Relaxed structures: Zn2SnO4

Films of Zn2SnO4 with (110) faces were cut to different thicknesses. Each has the bulk's composition, and bare surfaces. Indices refer to the conventional cell of the ordered crystal (Cmmm). The in-plane lattice was held at the bulk's, and all atoms relaxed.

Zn2SnO4 (Cmmm), relaxed in LDA (SIESTA):
{"group": "Cmmm", "cell": {"a": 5.587, "b": 8.898, "c": 3.231}, "sites": [["O", "4g", 0.2493, 0, 0], ["O", "4j", 0, 0.2748, 0.5], ["Sn", "2c", 0, 0.5, 0.5], ["Zn", "4i", 0, 0.165, 0]]}

The (110) surface of Zn2SnO4 (Cmmm), 4.8 Å film, relaxed in HSE06 (VASP):
7
Lattice="3.2262 0 0 0 5.3094 0 0 0 16.2218" pbc="T T F"
O 1.613 2.368 6.602
Zn 0 1.385 6.7
O 0 4.855 7.296
Sn 1.613 3.776 8.111
O 0 2.697 8.925
Zn 0 0.857 9.522
O 1.613 5.184 9.62

The (110) surface of Zn2SnO4 (Cmmm), 4.8 Å film, relaxed in PBEsol (VASP):
7
Lattice="3.2389 0 0 0 5.2936 0 0 0 16.2218" pbc="T T F"
O 1.619 2.358 6.582
Zn 0 1.398 6.739
O 0 4.849 7.291
Sn 1.619 3.764 8.111
O 0 2.68 8.931
Zn 0 0.837 9.483
O 1.619 5.171 9.64

The (110) surface of Zn2SnO4 (Cmmm), 4.8 Å film, relaxed in r2SCAN (VASP):
7
Lattice="3.228 0 0 0 5.303 0 0 0 16.2218" pbc="T T F"
O 1.614 2.345 6.607
Zn 0 1.372 6.711
O 0 4.839 7.275
Sn 1.614 3.771 8.111
O 0 2.704 8.947
Zn 0 0.867 9.511
O 1.614 5.197 9.615

The (110) surface of Zn2SnO4 (Cmmm), 4.8 Å film, relaxed in LDA (SIESTA):
7
Lattice="3.2309 0 0 0 5.2535 0 0 0 16.2218" pbc="T T F"
O 1.615 2.409 6.521
Zn 0 1.46 6.76
O 0 4.893 7.383
Sn 1.615 3.736 8.111
O 0 2.579 8.839
Zn 0 0.758 9.462
O 1.615 5.063 9.701

The (110) surface of Zn2SnO4 (Cmmm), 9.6 Å film, relaxed in HSE06 (VASP):
14
Lattice="3.2262 0 0 0 5.3094 0 0 0 21.0108" pbc="T T F"
Zn 0 1.205 6.82
O 1.613 2.187 6.84
O 0 4.618 6.996
Sn 1.613 3.83 8.021
O 1.613 0.188 9.18
O 0 2.993 9.212
Zn 0 0.988 9.832
Zn 0 3.496 11.179
O 0 1.49 11.799
O 1.613 4.296 11.831
Sn 1.613 0.654 12.99
O 0 5.175 14.015
O 1.613 2.297 14.171
Zn 0 3.279 14.19

The (110) surface of Zn2SnO4 (Cmmm), 9.6 Å film, relaxed in PBEsol (VASP):
14
Lattice="3.2389 0 0 0 5.2936 0 0 0 21.0108" pbc="T T F"
O 1.619 2.15 6.842
Zn 0 1.185 6.89
O 0 4.584 6.988
Sn 1.619 3.802 8.029
O 1.619 0.196 9.188
O 0 2.969 9.231
Zn 0 0.972 9.835
Zn 0 3.498 11.176
O 0 1.502 11.78
O 1.619 4.274 11.823
Sn 1.619 0.668 12.982
O 0 5.18 14.023
Zn 0 3.285 14.121
O 1.619 2.321 14.169

The (110) surface of Zn2SnO4 (Cmmm), 9.6 Å film, relaxed in r2SCAN (VASP):
14
Lattice="3.228 0 0 0 5.303 0 0 0 21.0108" pbc="T T F"
O 1.614 2.149 6.849
Zn 0 1.175 6.859
O 0 4.586 6.99
Sn 1.614 3.802 8.026
O 1.614 0.184 9.183
O 0 2.973 9.227
Zn 0 0.973 9.835
Zn 0 3.505 11.176
O 0 1.505 11.784
O 1.614 4.294 11.828
Sn 1.614 0.676 12.985
O 0 5.196 14.021
O 1.614 2.329 14.161
Zn 0 3.303 14.151

The (110) surface of Zn2SnO4 (Cmmm), 9.6 Å film, relaxed in LDA (SIESTA):
14
Lattice="3.2309 0 0 0 5.2535 0 0 0 21.0108" pbc="T T F"
O 1.615 2.08 6.883
Zn 0 1.133 6.978
O 0 4.502 7.006
Sn 1.615 3.733 8.055
O 1.615 0.181 9.2
O 0 2.908 9.256
Zn 0 0.934 9.859
Zn 0 3.503 11.151
O 0 1.528 11.755
O 1.615 4.256 11.81
Sn 1.615 0.704 12.956
Zn 0 3.303 14.033
O 0 5.188 14.005
O 1.615 2.356 14.128

The (110) surface of Zn2SnO4 (Cmmm), 14.4 Å film, relaxed in HSE06 (VASP):
21
Lattice="3.2262 0 0 0 5.3094 0 0 0 25.7999" pbc="T T F"
Zn 0 1.205 6.796
O 1.613 2.189 6.83
O 0 4.616 6.971
Sn 1.613 3.837 8.006
O 1.613 0.213 9.134
O 0 3.022 9.214
Zn 0 1.015 9.762
Zn 0 3.498 11.222
O 0 1.487 11.736
O 1.613 4.355 11.796
Sn 1.613 0.708 12.9
O 1.613 2.37 14.004
O 0 5.239 14.064
Zn 0 3.227 14.578
Zn 0 0.401 16.038
O 0 3.703 16.586
O 1.613 1.203 16.666
Sn 1.613 2.889 17.794
O 0 2.109 18.829
Zn 0 0.211 19.004
O 1.613 4.536 18.97

The (110) surface of Zn2SnO4 (Cmmm), 14.4 Å film, relaxed in PBEsol (VASP):
21
Lattice="3.2389 0 0 0 5.2936 0 0 0 25.7999" pbc="T T F"
O 1.619 2.143 6.836
Zn 0 1.175 6.871
O 0 4.573 6.97
Sn 1.619 3.799 8.021
O 1.619 0.21 9.148
O 0 2.988 9.242
Zn 0 0.989 9.772
Zn 0 3.488 11.227
O 0 1.486 11.729
O 1.619 4.322 11.79
Sn 1.619 0.706 12.9
O 1.619 2.383 14.009
O 0 5.219 14.071
Zn 0 3.217 14.573
Zn 0 0.423 16.028
O 0 3.717 16.558
O 1.619 1.201 16.651
Sn 1.619 2.907 17.779
O 0 2.133 18.83
Zn 0 0.237 18.929
O 1.619 4.562 18.964

The (110) surface of Zn2SnO4 (Cmmm), 14.4 Å film, relaxed in r2SCAN (VASP):
21
Lattice="3.228 0 0 0 5.303 0 0 0 25.7999" pbc="T T F"
Zn 0 1.172 6.832
O 1.614 2.149 6.83
O 0 4.581 6.961
Sn 1.614 3.804 8.006
O 1.614 0.201 9.134
O 0 2.993 9.224
Zn 0 0.991 9.766
Zn 0 3.489 11.213
O 0 1.484 11.728
O 1.614 4.336 11.79
Sn 1.614 0.707 12.9
O 1.614 2.381 14.009
O 0 5.233 14.072
Zn 0 3.228 14.587
Zn 0 0.423 16.034
O 0 3.725 16.576
O 1.614 1.213 16.666
Sn 1.614 2.913 17.794
O 0 2.136 18.839
Zn 0 0.242 18.968
O 1.614 4.568 18.97

The (110) surface of Zn2SnO4 (Cmmm), 14.4 Å film, relaxed in LDA (SIESTA):
21
Lattice="3.2309 0 0 0 5.2535 0 0 0 25.7999" pbc="T T F"
O 1.615 2.039 6.907
Zn 0 1.086 6.985
O 0 4.453 7.022
Sn 1.615 3.693 8.08
O 1.615 0.169 9.18
O 0 2.897 9.305
Zn 0 0.914 9.824
Zn 0 3.451 11.243
O 0 1.474 11.738
O 1.615 4.28 11.787
Sn 1.615 0.701 12.9
O 1.615 2.374 14.013
O 0 5.18 14.062
Zn 0 3.204 14.557
Zn 0 0.487 15.976
O 0 3.758 16.495
O 1.615 1.232 16.62
Sn 1.615 2.961 17.72
Zn 0 0.315 18.814
O 0 2.202 18.778
O 1.615 4.615 18.893
